Crystal record: Li3CuAg2At6 (P31m)

Li3CuAg2At6 was derived from LiAgAt2 (P3m1; itself a constructed crystal) by replacing 33.3% of the Ag by Au in an ordered pattern, then replacing Au by Cu.

Structure relaxed by r2SCAN in a DFT program. Relaxed separately: the hybrid HSE06, PBEsol and the machine-learned potential PET-MAD-S 1.6.

Computing times, on virtual CPUs of a shared Intel Xeon server
Method | k-points | One run
r2SCAN | 5×5×5 | 4.4 min on 8 CPUs
PBEsol | 5×5×5 | 2.4 min on 8 CPUs
HSE06 | 5×5×5 | 5.4 min on 16 CPUs
PET-MAD-S 1.6 | n/a | under 1 s on 1 CPU
One run is the wall time to compute the 12-atom cell from scratch, at fixed geometry with those k-points, plus any analysis of its bands, orbitals and charges, which differs between methods.

Spin-orbit coupling splits the 6p bands of At by 2 eV or more, so the gaps, masses and densities of states of a method without it are rough.

The crystal is trigonal, P31m (No. 157), with a = 8.111 Å, c = 7.586 Å. Its sites are Li 3c (0, 0.6727, 0.001); Cu 1a (0, 0, 0.504); Ag 2b (1/3, 2/3, 0.505); At 3c (0, 0.6862, 0.382), 1a (0, 0, 0.863), 2b (1/3, 2/3, 0.893). Li has 4 At at 2.85 to 2.90 Å; Cu has 4 At at 2.71 to 2.72 Å; Ag has 4 At at 2.94 Å.

Band gap (eV): r2SCAN gives 1.39, HSE06 gives 2.16, PBEsol gives 0.90
Formation energy (eV/atom): r2SCAN gives −0.850, HSE06 gives −0.982, PBEsol gives −0.646, PET-MAD-S 1.6 gives −0.732
Volume per atom (Å³): r2SCAN gives 36.01, HSE06 gives 36.35, PBEsol gives 34.36, PET-MAD-S 1.6 gives 36.16
Harmonic-mean electron mass (m_e): r2SCAN gives 0.162, HSE06 gives 0.174, PBEsol gives 0.117
Harmonic-mean hole mass (m_e): r2SCAN gives 0.53, HSE06 gives 0.48, PBEsol gives 0.34

In r2SCAN the gap is direct; the valence edge is mainly At p and Cu d.

At 0 K, PET-MAD-S 1.6 finds a vibration that is very soft or unstable.